Relaxed structures: I41/a HfGeO4(001) on F-43m CdTe(100)

2 cells of HfGeO4(001) on 2 of CdTe(100), with [1-10] along [001]; the film is strained by −4.8% and −4.8% in the plane and +4.8% along its normal. The learned potential PET-MAD placed the film on the substrate, for up to three pairs of terminations. DFT then relaxed up to 6 Å on each side of the interface, with the rest of the substrate held and the rest of the film rigid, and the same atoms of each slab alone.

The interface (14 Cd, 14 Ge, 14 Hf, 56 O and 14 Te atoms), relaxed in r2SCAN+rVV10:
112
Lattice="4.6152 4.6152 0 -4.6152 4.6152 0 0 0 56" pbc="T T F"
Cd 2.305 2.304 7.535
Te -0.323 2.311 7.571
Te 0.319 6.923 7.566
Cd 0 0.001 9.247
Cd 0 4.618 9.251
Te -2.309 4.63 10.897
Te 2.308 4.602 10.897
Cd -2.308 2.308 12.522
Cd 2.308 2.308 12.522
Te 0 2.308 14.154
Te 0 6.923 14.154
Cd 0 0 15.786
Cd 0 4.615 15.786
Te -2.308 4.615 17.417
Te 2.308 4.615 17.417
Cd -2.308 2.308 19.049
Cd 2.308 2.308 19.049
Te 0 2.308 20.681
Te 0 6.923 20.681
Cd 0 0 22.312
Cd 0 4.615 22.312
Te -2.286 4.613 23.943
Te 2.297 4.609 23.935
Cd -2.291 2.295 25.578
Cd -2.285 6.927 25.588
Te 0.026 1.974 27.241
Te 0.032 7.25 27.246
Cd -0.043 4.612 27.498
O -0.32 4.661 30.025
O 4.281 4.694 30.08
O -2.316 6.906 30.054
O 2.283 6.898 30.063
Ge -1.324 3.469 30.843
Ge 3.297 3.482 30.838
Hf 0.982 1.187 31.085
Hf 0.984 5.803 31.106
O -0.158 2.656 31.875
O -2.477 4.333 31.852
O 2.126 4.324 31.863
O -0.162 7.265 31.883
O -0.056 0.368 32.89
O -0.064 4.981 32.883
O -2.583 6.61 32.888
O 2.038 6.613 32.885
Hf 0.989 3.49 33.767
Ge -1.321 5.799 33.752
Ge 3.298 5.798 33.754
Hf 0.986 8.106 33.769
O -0.504 2.416 34.667
O -2.133 4.562 34.663
O 2.482 4.564 34.664
O -0.503 7.028 34.668
O 1.801 2.419 35.608
O -4.438 4.56 35.608
O 0.178 4.56 35.608
O 1.801 7.034 35.608
Ge 0.989 1.182 36.51
Hf -1.318 3.489 36.51
Hf 3.297 3.489 36.51
Ge 0.989 5.798 36.51
O -0.256 1.977 37.417
O -2.386 4.997 37.418
O 2.229 4.997 37.418
O -0.256 6.592 37.417
O -2.388 2.689 38.337
O 2.227 2.689 38.337
O -0.255 4.284 38.34
O -0.255 8.9 38.34
Ge 0.989 3.489 39.249
Hf -1.319 5.798 39.248
Hf 3.297 5.798 39.248
Ge 0.989 8.105 39.249
O 0.191 2.247 40.155
O -2.828 4.732 40.155
O 1.788 4.732 40.155
O 0.191 6.862 40.155
O -2.116 2.248 41.077
O -0.52 4.732 41.078
O 4.095 4.732 41.078
O -2.116 6.864 41.077
Hf 0.99 1.181 41.985
Ge -1.318 3.49 41.985
Ge 3.297 3.49 41.985
Hf 0.99 5.797 41.985
O -0.078 2.689 42.893
O -2.564 4.284 42.892
O 2.051 4.284 42.892
O -0.078 7.305 42.893
O -0.085 0.371 43.831
O -0.085 4.986 43.831
O -2.556 6.603 43.831
O 2.059 6.603 43.831
Hf 0.987 3.487 44.729
Ge -1.32 5.794 44.745
Ge 3.295 5.794 44.745
Hf 0.987 8.102 44.729
O -0.505 2.44 45.608
O -2.139 4.537 45.608
O 2.476 4.537 45.608
O -0.505 7.055 45.608
O 1.823 2.338 46.635
O -4.467 4.638 46.635
O 0.148 4.638 46.635
O 1.823 6.953 46.635
Hf -1.322 3.487 47.394
Hf 3.293 3.487 47.394
Ge 0.985 1.18 47.664
Ge 0.985 5.795 47.664
O -0.2 2.197 48.453
O -2.442 4.78 48.452
O 2.173 4.78 48.452
O -0.2 6.813 48.453

The strained slab of I41/a HfGeO4(001) alone (14 Ge, 14 Hf and 56 O atoms), relaxed in r2SCAN+rVV10:
84
Lattice="4.6152 4.6152 0 -4.6152 4.6152 0 0 0 32" pbc="T T F"
O -0.289 4.678 6.796
O 4.326 4.678 6.796
O -2.314 6.915 6.796
O 2.301 6.915 6.796
Ge -1.302 3.489 7.581
Ge 3.313 3.489 7.581
Hf 1.006 1.181 7.849
Hf 1.006 5.797 7.849
O -0.147 2.65 8.614
O -2.457 4.329 8.614
O 2.158 4.329 8.614
O -0.147 7.265 8.614
O -0.04 0.366 9.637
O -0.04 4.982 9.637
O -2.564 6.612 9.637
O 2.051 6.612 9.637
Hf 1.005 3.489 10.52
Ge -1.303 5.796 10.502
Ge 3.313 5.796 10.502
Hf 1.005 8.104 10.52
O -0.489 2.414 11.415
O -2.117 4.563 11.415
O 2.498 4.563 11.415
O -0.489 7.029 11.415
O 1.816 2.418 12.358
O -4.422 4.558 12.358
O 0.193 4.558 12.358
O 1.816 7.034 12.358
Ge 1.004 1.181 13.261
Hf -1.303 3.488 13.261
Hf 3.312 3.488 13.261
Ge 1.004 5.796 13.261
O -0.241 1.975 14.168
O -2.371 4.996 14.169
O 2.245 4.996 14.169
O -0.241 6.591 14.168
O -2.373 2.688 15.088
O 2.243 2.688 15.088
O -0.24 4.283 15.091
O -0.24 8.898 15.091
Ge 1.005 3.488 15.999
Hf -1.303 5.796 15.998
Hf 3.312 5.796 15.998
Ge 1.005 8.103 15.999
O 0.206 2.246 16.906
O -2.813 4.731 16.905
O 1.803 4.731 16.905
O 0.206 6.861 16.906
O -2.101 2.247 17.828
O -0.505 4.731 17.829
O 4.11 4.731 17.829
O -2.101 6.862 17.828
Hf 1.005 1.18 18.736
Ge -1.303 3.489 18.736
Ge 3.312 3.489 18.736
Hf 1.005 5.795 18.736
O -0.063 2.688 19.644
O -2.549 4.283 19.643
O 2.067 4.283 19.643
O -0.063 7.303 19.644
O -0.069 0.369 20.582
O -0.069 4.985 20.582
O -2.541 6.602 20.582
O 2.075 6.602 20.582
Hf 1.002 3.486 21.48
Ge -1.305 5.793 21.496
Ge 3.311 5.793 21.496
Hf 1.002 8.101 21.48
O -0.489 2.439 22.358
O -2.124 4.536 22.359
O 2.491 4.536 22.359
O -0.489 7.054 22.358
O 1.838 2.337 23.385
O -4.452 4.636 23.386
O 0.163 4.636 23.386
O 1.838 6.952 23.385
Hf -1.307 3.486 24.145
Hf 3.308 3.486 24.145
Ge 1.001 1.179 24.415
Ge 1.001 5.794 24.415
O -0.185 2.196 25.203
O -2.427 4.779 25.203
O 2.188 4.779 25.203
O -0.185 6.811 25.203

The interface (14 Cd, 14 Ge, 14 Hf, 56 O and 14 Te atoms), relaxed in r2SCAN+rVV10:
112
Lattice="4.6152 4.6152 0 -4.6152 4.6152 0 0 0 57.6" pbc="T T F"
Te -0.024 2.299 6.702
Cd 0.002 0.595 8.773
Cd 0.013 4.02 8.763
Te -2.304 4.622 10.287
Te 2.309 4.622 10.298
Cd -2.283 6.926 11.942
Cd 2.286 6.935 11.944
Te 0 2.308 13.564
Te 0 6.923 13.564
Cd 0 0 15.196
Cd 0 4.615 15.196
Te -2.308 4.615 16.828
Te 2.308 4.615 16.828
Cd -2.308 2.308 18.46
Cd 2.308 2.308 18.46
Te 0 2.308 20.091
Te 0 6.923 20.091
Cd 0 0 21.723
Cd 0 4.615 21.723
Te -2.308 4.615 23.355
Te 2.308 4.615 23.355
Cd 2.297 2.336 25.003
Cd 2.292 6.918 24.955
Te -0.042 2.17 26.607
Te 0.015 6.777 26.614
Cd -4.059 4.395 28.16
Cd -0.582 4.388 28.175
Te -2.327 5.224 30.023
O 1.633 2.797 32.503
O -0.317 4.99 32.519
O 4.209 5.019 32.485
O 1.641 7.355 32.502
Ge 0.623 1.587 33.269
Ge 0.647 6.191 33.326
Hf -1.681 3.895 33.519
Hf 2.939 3.892 33.565
O -0.533 2.426 34.299
O -2.828 5.36 34.286
O -0.53 7.036 34.325
O 1.8 5.357 34.363
O -2.721 3.083 35.328
O 1.888 3.067 35.34
O -0.635 4.705 35.331
O 3.995 4.71 35.338
Ge 0.629 3.894 36.199
Hf -1.674 6.198 36.222
Hf 2.937 6.2 36.218
Ge 0.636 8.506 36.205
O -0.183 2.659 37.112
O -3.168 5.126 37.114
O 1.446 5.123 37.118
O -0.181 7.272 37.114
O -2.489 2.656 38.056
O 2.129 2.652 38.06
O -0.864 5.129 38.058
O 3.751 5.129 38.057
Hf 0.632 1.583 38.961
Ge -1.676 3.892 38.961
Ge 2.939 3.892 38.961
Hf 0.632 6.199 38.961
O -0.436 3.091 39.869
O -2.921 4.686 39.868
O 1.694 4.686 39.868
O -0.435 7.707 39.869
O -0.437 0.783 40.788
O 1.695 2.379 40.791
O -0.437 5.399 40.788
O 1.695 6.994 40.791
Hf 0.632 3.892 41.699
Ge -1.675 6.199 41.7
Ge 2.94 6.199 41.7
Hf 0.632 8.507 41.699
O -0.878 2.827 42.606
O -2.474 4.957 42.606
O 2.141 4.957 42.606
O -0.877 7.442 42.606
O -0.166 0.343 43.528
O 1.43 2.826 43.529
O -0.166 4.958 43.528
O 1.43 7.441 43.529
Ge 0.632 1.584 44.436
Hf -1.675 3.891 44.436
Hf 2.94 3.891 44.436
Ge 0.632 6.2 44.436
O -0.614 2.379 45.343
O -2.743 5.399 45.344
O 1.872 5.399 45.344
O -0.614 6.994 45.343
O -2.75 3.08 46.282
O 1.866 3.08 46.282
O -0.606 4.697 46.282
O 4.01 4.697 46.282
Ge 0.63 3.889 47.197
Hf -1.678 6.196 47.18
Hf 2.937 6.196 47.18
Ge 0.63 8.504 47.197
O -0.189 2.632 48.059
O -3.17 5.15 48.059
O 1.446 5.15 48.059
O -0.189 7.247 48.059
O -2.517 2.732 49.086
O 2.098 2.732 49.086
O -0.842 5.048 49.086
O 3.773 5.048 49.086
Hf 0.628 1.581 49.845
Hf 0.628 6.197 49.845
Ge -1.679 3.89 50.115
Ge 2.936 3.89 50.115
O -0.492 2.874 50.903
O -2.865 4.907 50.904
O 1.75 4.907 50.904
O -0.492 7.49 50.903
